Relaxed surfaces of LiTiW3N16Si8 (P63/mmc)

Miller indices refer to the conventional cell with roughly a = 5.8 Å, c = 20.9 Å. A slab's termination, or an adsorbate's site, needn't be the most stable one. Unless it was free, the lattice is the bulk crystal's, which may come from another functional.

A (0001) slab (4 Li, 64 N, 32 Si, 4 Ti and 12 W atoms), relaxed in r2SCAN:
116
Lattice="5.8004 0 0 0 10.0466 0 0 0 35.5837" pbc="T T F"
Li 0 10.035 7.656
N 1.424 0.816 9.061
N 4.377 0.816 9.061
N 0 3.344 9.084
N 2.9 3.343 9.082
N 1.45 5.866 9.094
N 4.35 5.866 9.094
N 0 8.406 9.072
N 2.9 8.376 9.105
Si 2.9 1.678 9.589
Si 1.451 4.188 9.623
Si 4.35 4.188 9.623
Si 0 6.691 9.605
Si 2.9 6.688 9.638
Si 0 1.705 9.679
Si 1.469 9.195 9.693
Si 4.332 9.195 9.693
N 2.9 1.656 11.311
N 1.444 4.179 11.334
N 4.357 4.179 11.334
N 0 6.714 11.328
N 2.9 6.71 11.347
N 0 1.668 11.358
N 1.45 9.21 11.372
N 4.35 9.21 11.372
Ti 0 0 12.595
W 1.45 2.513 12.574
W 4.35 2.513 12.574
W 0 5.018 12.568
Ti 2.9 5.021 12.559
W 1.454 7.533 12.59
W 4.346 7.533 12.59
W 2.9 10.044 12.595
N 0 1.68 13.803
N 1.45 4.185 13.792
N 4.351 4.185 13.792
N 2.9 6.692 13.805
N 1.451 9.207 13.816
N 4.349 9.207 13.816
N 2.9 1.678 13.855
N 0 6.692 13.857
Si 0 1.687 15.494
Si 1.439 4.18 15.485
Si 4.361 4.18 15.485
Si 2.9 6.707 15.498
Si 1.46 9.201 15.507
Si 4.34 9.201 15.507
Si 2.9 1.675 15.585
Si 0 6.695 15.586
N 0 3.35 16.043
N 1.429 0.827 16.092
N 4.371 0.827 16.092
N 2.9 3.374 16.082
N 1.471 5.845 16.086
N 4.33 5.845 16.086
N 0 8.392 16.096
N 2.9 8.368 16.059
Li 0 0.029 17.802
Li 2.9 4.994 17.782
N 0 1.649 19.502
N 2.9 1.673 19.541
N 1.471 4.196 19.492
N 4.329 4.196 19.492
N 0 6.702 19.525
N 2.9 6.678 19.488
N 1.43 9.225 19.497
N 4.371 9.225 19.497
Si 0 3.348 19.999
Si 2.9 8.375 19.998
Si 1.461 0.843 20.099
Si 4.339 0.843 20.099
Si 2.9 3.336 20.09
Si 1.44 5.869 20.077
Si 4.36 5.869 20.077
Si 0 8.363 20.086
N 0 3.345 21.728
N 2.9 8.378 21.727
N 1.451 0.839 21.792
N 4.35 0.839 21.792
N 2.9 3.343 21.781
N 1.449 5.862 21.768
N 4.351 5.862 21.768
N 0 8.378 21.779
Ti 0 0.003 23.025
W 2.9 0.005 23.015
W 1.45 2.51 23.01
W 4.35 2.51 23.01
W 0 5.026 22.989
Ti 2.9 5.023 22.989
W 1.446 7.536 22.994
W 4.355 7.536 22.994
N 2.9 3.355 24.225
N 1.45 5.86 24.212
N 4.351 5.86 24.212
N 0 8.36 24.236
N 1.457 0.844 24.25
N 4.344 0.844 24.25
N 0 3.368 24.273
N 2.9 8.356 24.256
Si 2.9 3.319 25.905
Si 1.432 5.875 25.89
Si 4.369 5.875 25.89
Si 0 8.382 25.945
Si 1.449 0.835 25.961
Si 4.351 0.835 25.961
Si 0 3.345 25.994
Si 2.9 8.379 25.979
N 0 1.681 26.501
N 2.9 1.68 26.5
N 1.477 4.208 26.523
N 4.324 4.208 26.523
N 0 6.693 26.479
N 2.9 6.663 26.512
N 1.45 9.204 26.489
N 4.35 9.204 26.489
Li 2.9 5.035 27.927

A (11-23) slab (8 Li, 128 N, 64 Si, 8 Ti and 24 W atoms), relaxed in r2SCAN with the first 101 atoms held:
232
Lattice="10.0466 0 0 5.0233 22.5867 0 0 0 26.8479" pbc="T T F"
Si 1.674 6.464 11.236
W 2.512 3.132 11.418
W 7.536 3.134 11.415
N 3.372 6.929 11.43
N 8.372 6.895 11.416
N 4.198 10.622 11.422
N 9.221 10.638 11.385
W 5.025 14.426 11.417
Ti 10.047 14.426 11.417
N 4.198 18.23 11.411
N 9.221 18.215 11.449
N 13.419 21.924 11.403
N 8.372 21.958 11.418
Si 5.867 11.181 11.622
Si 10.89 11.173 11.642
Si 11.721 22.389 11.598
Si 6.71 22.47 11.632
N 4.185 4.262 11.889
N 9.209 4.263 11.887
N 8.37 15.556 11.888
N 13.395 15.602 11.907
Li 5.023 8.5 12.086
N 1.676 1.445 12.283
N 6.698 1.399 12.264
N 5.861 12.739 12.282
N 10.885 12.738 12.285
Si 4.18 5.82 12.55
Si 9.203 5.828 12.53
Si 8.36 17.117 12.54
Si 13.395 17.198 12.574
N 5.849 6.378 12.749
N 6.674 10.072 12.742
N 5.849 21.373 12.723
W 5.022 2.574 12.755
Ti 10.047 2.574 12.755
N 10.872 6.363 12.787
N 11.721 10.106 12.756
W 7.534 13.868 12.754
W 12.557 13.867 12.756
N 6.698 17.63 12.754
N 11.697 17.664 12.768
N 10.872 21.357 12.76
Si 8.372 10.537 12.936
Si 3.336 10.619 12.97
Si 9.203 21.916 12.96
Si 14.226 21.908 12.98
N 1.676 3.704 13.226
N 6.698 3.75 13.245
N 5.861 14.998 13.225
N 10.885 14.997 13.228
Li 10.047 19.235 13.424
N 4.185 0.887 13.62
N 9.209 0.886 13.623
N 8.372 12.134 13.602
N 3.347 12.18 13.622
Si 1.687 5.265 13.878
Si 6.698 5.347 13.912
Si 5.867 16.563 13.868
Si 10.89 16.554 13.888
W 2.512 2.016 14.092
W 7.536 2.015 14.094
N 3.349 5.778 14.092
N 8.396 5.812 14.106
N 4.198 9.521 14.061
N 9.221 9.505 14.099
Ti 5.023 13.309 14.093
W 10.048 13.309 14.093
N 4.198 17.097 14.125
N 9.221 17.113 14.087
N 8.396 20.806 14.08
N 13.395 20.84 14.094
Si 5.867 10.056 14.318
Si 10.89 10.064 14.298
Si 6.698 21.272 14.274
Si 11.733 21.353 14.308
N 4.185 3.146 14.563
N 9.209 3.145 14.566
N 3.347 14.439 14.564
N 8.372 14.485 14.584
Li 10.047 7.383 14.762
N 1.674 0.282 14.941
N 6.699 0.328 14.96
N 5.861 11.621 14.961
N 10.885 11.622 14.958
Si 4.18 4.711 15.206
Si 9.203 4.702 15.226
Si 13.383 16 15.216
Si 8.372 16.081 15.25
Ti 5.023 1.457 15.431
W 10.045 1.457 15.431
N 10.872 5.261 15.426
N 6.698 8.988 15.432
N 11.697 8.954 15.418
W 7.534 12.75 15.433
W 12.557 12.751 15.43
N 6.674 16.547 15.444
N 11.721 16.513 15.43
N 5.849 20.24 15.437
N 10.872 20.256 15.399
N 5.849 5.246 15.463
Si 3.349 9.42 15.612
N 8.269 2.851 7.224
N 11.769 12.146 7.449
N 6.719 12.236 7.437
N 5.701 0.871 7.466
N 0.679 1.08 7.474
Si 4.21 1.416 7.748
Si 9.186 1.538 7.713
N 3.584 2.957 7.666
Si 3.169 12.762 7.864
Si 8.181 12.786 7.859
N 3.486 14.363 8.145
N 8.497 14.407 8.122
W 7.873 3.917 8.68
N 3.237 0.453 8.79
N 8.302 0.452 8.768
Si 6.619 0.91 8.846
W 2.717 4.146 8.777
N 4.21 11.727 8.787
N 9.234 11.763 8.773
Ti 4.875 15.497 8.768
Si 1.56 0.959 8.869
Si 5.886 12.218 8.88
Si 10.903 12.28 8.862
W 9.805 15.608 8.872
N 9.095 5.418 8.998
N 3.984 5.541 8.986
N 13.511 16.759 9.106
N 8.554 16.909 9.202
N 6.666 2.535 9.544
N 10.958 13.899 9.52
Li 10.657 20.305 9.498
N 1.583 2.579 9.603
Li 11.166 9.247 9.558
N 5.915 13.857 9.574
Si 8.31 18.547 9.883
Si 9.391 6.703 10.02
Si 4.377 6.772 10.007
W 12.605 15.004 10.012
Si 13.201 18.075 10.048
Ti 5.046 3.729 10.064
W 10.013 3.731 10.097
N 6.696 11.224 10.112
N 11.71 11.183 10.104
W 7.551 14.975 10.077
N 10.849 22.429 10.087
N 5.832 22.486 10.113
N 10.861 7.454 10.151
N 6.673 18.843 10.182
N 11.75 18.835 10.173
Si 4.155 0.393 10.279
Si 9.177 0.415 10.278
N 5.788 7.548 10.263
Si 3.356 11.649 10.291
Si 8.362 11.674 10.294
N 10.959 16.175 10.448
Li 5.641 20.401 10.396
N 1.672 4.85 10.54
N 6.677 4.832 10.451
N 5.93 16.127 10.495
N 4.2 2.001 10.916
N 9.214 2 10.944
N 3.35 13.275 10.935
N 8.372 13.294 10.925
Si 6.694 6.43 11.14
Si 5.906 17.754 11.176
Si 10.869 17.776 11.168
Si 8.376 9.452 15.707
Si 9.183 20.706 15.694
Si 14.228 20.71 15.665
N 1.672 2.607 15.916
N 6.703 2.589 15.927
N 5.852 13.889 15.906
N 10.883 13.879 15.927
N 3.351 11.03 16.309
N 9.165 22.327 16.335
N 8.396 11.049 16.397
N 14.159 22.336 16.351
Si 1.663 4.23 16.559
Si 6.711 4.21 16.554
N 9.279 8.329 16.58
Si 5.892 15.487 16.571
Si 10.892 15.5 16.57
N 3.353 4.72 16.739
N 8.378 4.657 16.735
N 4.209 8.429 16.695
W 5.061 12.149 16.745
N 9.233 15.967 16.74
N 8.36 19.667 16.689
N 13.368 19.675 16.713
W 2.478 0.87 16.845
W 7.502 0.899 16.794
Si 10.691 9.1 16.84
Si 5.677 9.178 16.827
Ti 10.021 12.159 16.79
N 4.195 15.973 16.754
Si 6.906 20.388 16.814
Si 11.878 20.357 16.803
Li 13.951 17.939 17.202
N 4.131 2.044 17.292
N 9.14 2.014 17.278
Li 3.893 6.642 17.287
N 3.442 13.284 17.253
N 8.389 13.34 17.31
N 11.544 21.689 17.734
N 5.963 10.472 17.841
N 6.547 21.675 17.781
N 11.086 10.321 17.869
W 5.077 0.398 18.008
Si 4.172 3.649 17.979
Si 9.182 3.654 17.97
Si 3.451 14.891 17.985
Si 8.45 14.992 17.993
Ti 0.165 0.376 18.097
N 5.84 4.149 18.075
N 10.86 4.142 18.063
W 12.345 11.719 18.07
N 6.756 15.427 18.085
N 11.828 15.425 18.06
W 7.198 11.968 18.172
N 6.525 1.498 18.703
N 1.536 1.502 18.758
Si 1.858 3.105 18.988
Si 6.877 3.108 18.998
Si 5.878 14.35 19.139
Si 10.843 14.463 19.097
N 11.469 12.914 19.157
N 8.346 3.645 19.411
N 3.305 3.737 19.39
N 4.334 14.803 19.381
N 9.348 14.973 19.39
N 6.778 13.024 19.625

A (10-11) slab (6 Li, 96 N, 48 Si, 6 Ti and 18 W atoms), relaxed in r2SCAN with the first 71 atoms held:
174
Lattice="5.8004 0 0 2.9002 21.4404 0 0 0 29.3577" pbc="T T F"
N 2.9 1.866 11.812
N 5.8 1.915 11.822
N 4.33 20.935 12.114
N 7.271 20.935 12.114
Si 5.8 10.708 12.221
Si 2.9 10.791 12.253
N 2.9 4.343 12.409
N 5.8 4.295 12.396
Li 2.9 19.087 12.518
N 2.9 12.438 12.639
N 5.8 12.39 12.626
Si 5.8 5.942 12.782
Si 2.9 6.025 12.814
N 4.33 17.238 12.921
N 7.271 17.238 12.921
N 2.9 14.818 13.213
N 5.8 14.867 13.223
Si 2.9 16.46 13.62
Si 5.8 16.549 13.628
W 2.9 2.712 13.74
Ti 5.8 2.712 13.738
N 2.9 9.861 13.739
W 4.349 13.432 13.739
W 7.252 13.432 13.739
N 1.43 6.316 13.758
N 4.371 6.316 13.758
N 5.8 9.82 13.753
Si 4.361 21.12 13.875
Si 7.24 21.12 13.875
N 1.452 1.326 14.266
N 4.349 1.326 14.266
N 2.9 20.355 14.521
N 5.8 20.385 14.553
Si 1.461 10.207 14.677
Si 4.34 10.207 14.677
N 1.452 3.706 14.84
N 4.349 3.706 14.84
Li 5.8 7.778 14.959
N 4.349 11.85 15.079
N 7.252 11.85 15.079
Si 1.461 5.349 15.241
Si 4.34 5.349 15.241
N 2.9 16.611 15.366
N 5.8 16.641 15.397
N 4.349 14.23 15.652
N 7.252 14.23 15.652
Si 4.34 15.876 16.043
Si 7.261 15.876 16.043
W 1.452 2.124 16.179
W 4.349 2.124 16.179
N 2.9 5.695 16.18
N 5.8 5.736 16.165
N 1.43 9.24 16.161
N 4.371 9.24 16.161
W 2.9 12.844 16.179
Ti 5.8 12.844 16.18
Si 2.9 20.448 16.29
Si 5.8 20.536 16.299
N 2.9 0.738 16.706
N 5.8 0.689 16.696
N 4.371 19.758 16.998
N 7.23 19.758 16.998
Si 2.9 9.531 17.104
Si 5.8 9.614 17.137
N 2.9 3.118 17.279
N 5.8 3.166 17.293
Li 5.8 17.91 17.401
N 2.9 11.213 17.51
N 5.8 11.261 17.523
Si 2.9 4.765 17.665
Si 5.8 4.848 17.698
Si 5.8 11.947 7.346
N 2.9 5.081 7.374
Li 5.8 19.747 7.44
N 5.8 5.243 7.554
Si 5.8 7.021 7.66
N 5.8 13.61 7.787
N 2.9 13.804 7.801
Si 2.9 6.538 8.08
N 4.391 18.534 8.215
N 7.209 18.534 8.215
N 5.8 16.033 8.336
N 2.9 16.15 8.538
W 4.332 14.678 8.686
W 7.269 14.678 8.686
Si 5.8 17.748 8.719
Si 2.9 17.919 8.7
N 1.506 7.343 8.759
N 4.294 7.343 8.759
Li 2.9 9.061 8.803
Si 1.502 0.849 8.92
Si 4.298 0.849 8.92
Ti 2.9 3.961 8.85
W 5.8 4.065 8.899
N 5.8 11.064 8.912
N 2.9 10.932 8.99
N 1.436 2.584 9.145
N 4.364 2.584 9.145
N 5.8 0.224 9.635
N 2.9 0.163 9.739
Si 4.311 11.369 9.77
Si 7.29 11.369 9.77
N 1.427 4.926 10.01
N 4.374 4.926 10.01
N 4.358 13.102 10.16
N 7.242 13.102 10.16
Si 1.444 6.619 10.369
Si 4.357 6.619 10.369
N 5.8 17.762 10.543
N 2.9 17.861 10.611
N 4.373 15.394 10.731
N 7.228 15.394 10.731
Si 4.352 17.094 11.138
Si 7.249 17.094 11.138
W 1.466 3.281 11.284
W 4.334 3.281 11.284
N 2.9 6.906 11.303
N 5.8 6.911 11.299
N 1.45 10.489 11.333
N 4.351 10.489 11.333
Ti 2.9 14.023 11.281
W 5.8 14.03 11.304
Si 2.9 0.164 11.442
Si 5.8 0.258 11.384
N 4.383 16.011 17.796
N 7.218 16.011 17.796
N 2.9 13.638 18.098
N 5.8 13.588 18.163
Si 2.9 15.349 18.468
Ti 2.9 1.61 18.625
W 5.8 1.571 18.617
N 1.46 5.07 18.559
N 4.341 5.07 18.559
N 2.9 8.663 18.576
N 5.8 8.677 18.556
Si 5.8 15.255 18.555
W 4.315 12.206 18.675
W 7.286 12.206 18.675
Si 4.341 19.917 18.772
Si 7.259 19.917 18.772
N 1.488 0.171 19.204
N 4.313 0.171 19.204
N 5.8 19.134 19.312
N 2.9 19.272 19.401
Si 1.449 8.751 19.552
Si 4.352 8.751 19.552
N 1.373 2.567 19.879
N 4.427 2.567 19.879
N 1.441 10.479 20.087
N 4.359 10.479 20.087
Si 1.497 4.323 20.192
Si 4.304 4.323 20.192
N 2.9 15.402 20.157
N 5.8 15.354 20.312
Si 5.8 6.744 20.817
N 1.395 7.602 20.759
N 4.405 7.602 20.759
N 4.37 12.987 20.762
N 7.231 12.987 20.762
N 5.8 5.016 20.861
W 5.8 11.593 20.93
W 1.338 0.908 21.04
W 4.462 0.908 21.04
N 2.9 4.704 20.984
Ti 2.9 11.572 20.983
Si 4.27 14.755 21.047
Si 7.331 14.755 21.047
Si 5.8 18.68 21.06
Si 2.9 19.205 21.233
Li 2.9 6.617 21.357
N 2.9 21.032 21.546
N 4.342 18.572 21.713
N 7.259 18.572 21.713
N 2.9 1.048 22.075

A (11-21) slab (8 Li, 128 N, 64 Si, 8 Ti and 24 W atoms), relaxed in r2SCAN with the first 87 atoms held:
232
Lattice="10.0466 0 0 5.0233 21.0445 0 0 0 26.0156" pbc="T T F"
Ti 5.023 4.762 10.961
W 10.045 4.762 10.961
W 7.534 15.284 10.959
W 12.557 15.284 10.962
N 1.674 6.023 11.136
N 6.699 5.974 11.129
N 5.861 16.496 11.128
N 10.885 16.496 11.131
Si 6.71 7.649 11.362
Si 11.721 7.737 11.375
N 3.372 8.236 11.444
N 8.372 8.2 11.439
Si 5.867 18.173 11.352
Si 10.89 18.17 11.373
N 9.221 18.761 11.424
N 14.244 18.756 11.464
Li 5.023 9.923 11.679
N 0.825 1.084 11.934
N 5.849 1.09 11.893
N 6.674 11.609 11.913
N 11.721 11.646 11.919
Si 4.18 1.672 12.006
Si 9.203 1.675 11.984
Si 8.372 12.109 11.983
Si 3.336 12.196 11.995
N 4.185 3.349 12.23
N 9.209 3.35 12.227
N 8.372 13.822 12.221
N 3.347 13.872 12.228
W 2.512 4.561 12.398
W 7.536 4.562 12.395
Ti 5.023 15.084 12.397
W 10.048 15.084 12.397
N 4.185 5.774 12.567
N 9.209 5.774 12.564
N 8.372 16.346 12.572
N 13.394 16.296 12.566
Si 4.18 7.448 12.809
Si 9.203 7.451 12.788
Si 13.383 17.972 12.799
Si 8.372 18.059 12.811
N 5.849 8.039 12.86
N 10.872 8.034 12.901
N 11.721 18.522 12.875
N 6.674 18.559 12.88
Li 5.023 20.245 13.115
N 8.396 0.887 13.35
N 4.198 11.412 13.329
N 3.349 0.924 13.355
Si 6.698 1.387 13.419
Si 1.687 1.474 13.431
N 9.221 11.406 13.37
Si 5.867 11.995 13.442
Si 10.89 11.998 13.421
N 1.676 3.15 13.665
N 6.698 3.1 13.658
N 5.861 13.672 13.666
N 10.885 13.672 13.663
W 5.022 4.362 13.833
Ti 10.047 4.362 13.833
W 7.534 14.884 13.835
W 12.557 14.884 13.832
N 1.676 5.574 14.002
N 6.698 5.623 14.009
N 5.861 16.096 14.003
N 10.885 16.096 14
Si 11.733 7.25 14.235
Si 6.698 7.337 14.247
Si 5.867 17.77 14.246
Si 10.89 17.773 14.224
N 3.349 7.8 14.312
N 8.396 7.837 14.317
N 9.221 18.356 14.337
N 14.244 18.362 14.296
Li 10.047 9.523 14.551
N 0.825 0.69 14.766
N 5.849 0.684 14.806
N 6.698 11.246 14.791
N 11.697 11.209 14.786
Si 4.18 1.276 14.857
Si 9.203 1.273 14.878
Si 3.349 11.709 14.855
Si 8.36 11.796 14.868
N 4.185 2.95 15.099
N 9.209 2.95 15.102
N 3.349 13.423 15.094
N 8.37 13.472 15.101
N 6.834 13.95 6.937
N 11.758 17.554 7.523
N 4.311 12.391 7.644
Li 13.779 20.691 7.631
N 3.315 1.604 7.688
N 8.316 1.552 7.718
N 1.515 3.899 7.712
Li 9.004 10.178 7.671
N 9.341 12.069 7.739
N 11.034 14.512 7.706
N 6.526 3.88 7.79
Si 5.855 12.885 7.785
Si 1.867 2.308 7.932
Si 6.847 2.256 7.945
Si 10.75 12.89 7.947
N 5.962 16.854 8.026
Ti 10.213 5.164 8.106
N 6.514 6.452 8.139
N 11.559 6.485 8.06
W 7.202 15.336 8.115
W 5.055 5.134 8.2
W 12.281 15.879 8.184
N 3.329 8.687 8.646
N 8.337 8.658 8.617
Si 10.86 18.445 8.587
N 14.333 19.187 8.649
Si 6.843 7.981 8.706
Si 11.923 7.956 8.702
Si 5.711 18.363 8.69
N 9.358 19.093 8.669
Si 3.438 12.584 9.041
N 0.813 1.512 9.079
N 5.828 1.464 9.107
Si 4.151 2.012 9.061
Si 9.197 2.033 9.094
N 6.725 12.019 9.06
N 11.796 12.104 9.066
Si 8.401 12.48 9.086
N 4.138 3.729 9.323
N 9.13 3.764 9.296
N 8.349 14.202 9.316
N 13.45 14.34 9.34
W 2.483 4.976 9.44
W 7.492 4.965 9.496
Ti 10.045 15.408 9.54
W 5.041 15.524 9.525
N 9.129 6.18 9.64
N 8.424 16.612 9.561
N 4.141 6.197 9.657
N 13.414 16.759 9.692
Si 8.431 18.311 9.835
Si 4.154 7.925 9.864
Si 9.196 7.921 9.889
Si 13.427 18.509 9.901
N 10.863 8.406 10.017
N 6.75 18.828 9.984
N 11.739 18.932 10.03
N 5.838 8.425 10.053
Li 9.866 20.556 10.111
N 3.371 1.295 10.514
N 8.377 1.337 10.51
N 9.221 11.817 10.514
N 4.199 11.858 10.514
Si 5.869 12.373 10.537
Si 1.681 1.772 10.572
Si 6.713 1.835 10.592
Si 10.896 12.32 10.562
N 1.67 3.52 10.779
N 6.703 3.546 10.766
N 10.874 14.043 10.793
N 5.853 14.075 10.791
W 2.52 4.179 15.272
W 7.517 4.163 15.293
W 5.038 14.671 15.326
Ti 10.078 14.678 15.299
N 9.193 5.388 15.43
N 4.197 5.385 15.459
N 8.38 15.889 15.463
N 13.41 15.914 15.46
Si 8.353 17.601 15.646
Si 4.204 7.119 15.655
Si 9.204 7.083 15.672
N 5.884 7.57 15.744
N 10.869 7.629 15.701
Si 13.397 17.67 15.664
N 6.696 18.106 15.718
N 11.702 18.138 15.715
Li 10.134 19.815 16.07
N 3.278 0.543 16.189
N 8.345 0.524 16.202
N 4.215 11.045 16.214
N 9.242 11.021 16.176
Si 5.882 11.527 16.344
Si 1.58 0.998 16.364
Si 6.673 0.959 16.363
Si 10.927 11.52 16.369
N 6.677 2.692 16.603
N 1.593 2.776 16.572
N 10.945 13.245 16.593
N 5.956 13.262 16.619
W 10.011 4.016 16.694
W 7.585 14.486 16.746
Ti 5.021 3.958 16.773
W 12.609 14.466 16.801
N 1.649 5.219 16.895
N 5.951 15.69 16.943
N 10.951 15.705 16.922
N 6.651 5.098 17.001
N 3.335 7.45 17.138
N 14.259 17.934 17.147
N 9.25 17.967 17.118
Si 6.683 6.818 17.165
Si 11.694 6.987 17.173
N 8.354 7.335 17.185
Si 10.925 17.431 17.178
Si 5.894 17.461 17.18
N 5.706 0.142 17.464
Si 4.287 0.93 17.534
Si 3.16 11.498 17.531
Si 8.242 11.47 17.522
N 6.752 10.788 17.607
N 11.758 10.756 17.584
N 0.728 0.425 17.662
Si 9.22 0.893 17.67
W 7.877 3.441 18.041
W 10.019 14.311 18.049
W 2.711 3.818 18.061
N 8.574 12.987 18.106
Ti 4.873 14.306 18.149
N 3.888 2.371 18.237
N 3.524 12.97 18.172
Si 9.416 6.517 18.299
Si 4.317 6.71 18.332
Si 8.218 17.194 18.296
Si 13.219 17.162 18.304
N 8.575 15.563 18.427
N 9.117 4.879 18.498
N 5.815 7.345 18.535
Li 6.245 9.213 18.504
N 13.552 15.555 18.497
N 11.76 17.835 18.55
N 10.839 7.252 18.57
N 6.752 17.819 18.563
N 8.289 1.78 18.742
N 3.85 5.163 18.67

A (11-22) slab (8 Li, 128 N, 64 Si, 8 Ti and 24 W atoms), relaxed in r2SCAN with the first 92 atoms held:
232
Lattice="10.0466 0 0 0 21.6357 0 0 0 26.4199" pbc="T T F"
W 2.512 3.853 11.126
W 7.536 3.854 11.123
Li 5.023 9.263 11.124
W 2.511 14.671 11.126
W 7.534 14.672 11.123
Li 0 20.081 11.124
N 4.185 5.033 11.454
N 9.209 5.033 11.451
N 0.838 15.85 11.454
N 5.861 15.851 11.451
N 3.349 0.121 11.591
N 8.396 0.085 11.581
N 1.674 10.939 11.591
N 6.674 10.903 11.581
Si 6.698 0.571 11.716
Si 1.687 0.656 11.74
Si 8.372 11.389 11.716
Si 3.336 11.474 11.74
Si 4.18 6.66 11.916
Si 9.203 6.666 11.896
Si 0.843 17.478 11.916
Si 5.867 17.483 11.896
N 5.849 7.239 12.045
N 9.221 18.057 12.045
N 0.825 7.228 12.084
N 4.198 18.046 12.084
N 6.698 2.238 12.18
N 1.676 2.286 12.193
N 3.347 13.104 12.193
N 8.372 13.056 12.18
Ti 0 3.465 12.521
W 5.022 3.465 12.521
W 0.002 14.283 12.521
Ti 5.023 14.283 12.521
N 1.676 4.644 12.849
N 3.347 15.462 12.849
N 6.698 4.692 12.863
N 8.372 15.51 12.863
N 4.198 10.52 12.958
N 9.221 10.509 12.997
N 0.825 21.338 12.958
N 5.849 21.327 12.997
Si 4.18 0.27 13.126
Si 9.203 0.265 13.147
Si 0.843 11.088 13.126
Si 5.867 11.082 13.147
Si 1.687 6.274 13.303
Si 6.698 6.359 13.327
Si 3.336 17.092 13.303
Si 8.372 17.177 13.327
N 3.349 6.809 13.452
N 8.396 6.845 13.462
N 1.674 17.627 13.452
N 6.674 17.663 13.462
N 4.185 1.898 13.589
N 9.209 1.897 13.592
N 0.838 12.716 13.589
N 5.861 12.715 13.592
W 2.512 3.077 13.917
W 7.536 3.076 13.92
Li 0 8.485 13.918
W 2.511 13.895 13.917
W 7.534 13.894 13.92
Li 5.023 19.303 13.918
N 4.185 4.256 14.245
N 9.209 4.255 14.248
N 0.838 15.074 14.245
N 5.861 15.073 14.248
N 1.651 10.126 14.375
N 6.698 10.161 14.385
N 3.372 20.943 14.375
N 8.372 20.979 14.385
Si 3.349 10.611 14.51
Si 8.36 10.697 14.534
Si 1.674 21.429 14.51
Si 6.71 21.514 14.534
Si 4.18 5.888 14.69
Si 9.203 5.882 14.71
Si 0.843 16.706 14.69
Si 5.867 16.7 14.71
N 0.825 6.462 14.839
N 4.198 17.28 14.839
N 5.849 6.451 14.878
N 9.221 17.269 14.878
N 1.674 1.46 14.974
N 6.699 1.509 14.987
N 3.349 12.278 14.974
N 8.37 12.326 14.987
Ti 5.023 2.688 15.315
W 10.045 2.688 15.315
Ti 0 13.505 15.315
W 5.025 13.505 15.315
N 8.26 3.021 6.979
N 6.81 13.839 6.979
N 5.665 0.949 7.549
N 0.717 1.361 7.462
N 9.405 11.767 7.549
N 4.306 12.179 7.462
Si 9.208 1.811 7.641
Si 5.862 12.629 7.641
Si 4.303 1.812 7.797
N 3.987 3.436 7.767
Si 0.72 12.63 7.797
N 1.037 14.254 7.767
N 3.534 6.369 8.166
N 1.489 17.187 8.166
W 7.866 4.259 8.298
W 7.204 15.076 8.298
W 2.736 4.709 8.426
N 9.093 5.781 8.412
W 2.287 15.526 8.426
N 5.977 16.599 8.412
Li 0.461 9.893 8.495
Li 4.562 20.71 8.495
N 8.336 0.849 8.818
N 3.267 0.879 8.847
N 1.757 11.696 8.847
N 6.734 11.667 8.818
Si 6.654 1.284 8.866
Si 1.574 1.408 8.879
Si 8.416 12.102 8.866
Si 3.45 12.226 8.879
Si 4.243 7.407 9.23
Si 0.78 18.225 9.23
N 6.695 2.982 9.333
Si 9.36 7.182 9.276
N 0.726 8.041 9.319
N 8.375 13.8 9.333
Si 5.71 17.999 9.276
N 4.297 18.859 9.319
N 1.616 3.11 9.383
N 5.734 8.032 9.408
N 3.407 13.928 9.383
N 9.336 18.85 9.408
Ti 5.039 4.184 9.699
W 10.018 4.279 9.734
Ti 10.031 15.002 9.699
W 5.052 15.097 9.734
N 6.632 5.375 9.91
N 8.438 16.193 9.91
N 1.646 5.481 10.045
N 3.377 16.299 10.045
N 0.82 0.502 10.232
N 5.829 0.458 10.225
N 4.203 11.32 10.232
N 9.241 11.276 10.225
Si 9.192 1.017 10.321
Si 5.878 11.835 10.321
Si 4.172 1.007 10.372
Si 6.642 7.039 10.421
Si 0.851 11.825 10.372
Si 8.428 17.857 10.421
Si 1.629 7.203 10.483
Si 3.394 18.021 10.483
N 8.328 7.492 10.623
N 6.742 18.309 10.623
N 3.322 7.615 10.693
N 1.702 18.433 10.693
N 4.191 2.668 10.783
N 9.216 2.67 10.796
N 0.832 13.486 10.783
N 5.853 13.488 10.796
N 1.656 3.889 15.652
N 6.702 3.855 15.669
N 9.245 9.761 15.724
N 3.367 14.707 15.652
N 8.368 14.673 15.669
N 5.825 20.578 15.724
N 4.212 9.769 15.769
N 0.811 20.587 15.769
Si 6.697 5.525 16.048
Si 0.879 10.231 15.983
Si 5.884 10.207 15.971
Si 8.373 16.343 16.048
Si 4.144 21.049 15.983
Si 9.186 21.025 15.971
Si 1.676 5.601 16.097
Si 3.347 16.419 16.097
N 3.347 6.029 16.194
N 8.36 6.04 16.214
N 1.676 16.847 16.194
N 6.71 16.858 16.214
N 4.134 1.098 16.421
N 9.124 1.095 16.45
N 0.889 11.916 16.421
N 5.946 11.913 16.45
W 7.496 2.286 16.746
W 7.574 13.104 16.746
W 2.479 2.288 16.789
W 2.545 13.106 16.789
N 4.144 3.512 17.085
N 9.125 3.468 17.101
N 1.7 9.31 17.088
N 6.773 9.299 17.115
Si 3.16 10.031 17.136
Si 8.24 10.039 17.11
N 0.88 14.33 17.085
N 5.945 14.286 17.101
N 3.323 20.128 17.088
N 8.297 20.117 17.115
Si 1.864 20.849 17.136
Si 6.83 20.857 17.11
Si 4.146 5.217 17.543
Si 0.877 16.035 17.543
Si 9.184 5.176 17.554
N 0.806 5.661 17.601
N 5.846 5.707 17.593
Si 5.886 15.994 17.554
N 4.217 16.479 17.601
N 9.224 16.525 17.593
N 1.521 0.609 17.945
N 6.505 0.647 17.888
Li 6.931 7.489 17.901
N 3.502 11.427 17.945
N 8.565 11.465 17.888
Li 8.139 18.307 17.901
W 5.041 1.961 18
W 10.028 12.779 18
Ti 0.178 1.929 18.094
Ti 4.846 12.746 18.094
N 1.53 3.137 18.629
N 6.533 3.112 18.574
Si 6.856 4.737 18.627
Si 1.868 4.755 18.64
N 8.537 13.93 18.574
N 3.493 13.955 18.629
Si 3.156 15.573 18.64
Si 8.214 15.555 18.627
N 8.268 5.49 18.932
N 6.802 16.308 18.932
N 3.319 5.417 18.97
N 1.704 16.235 18.97
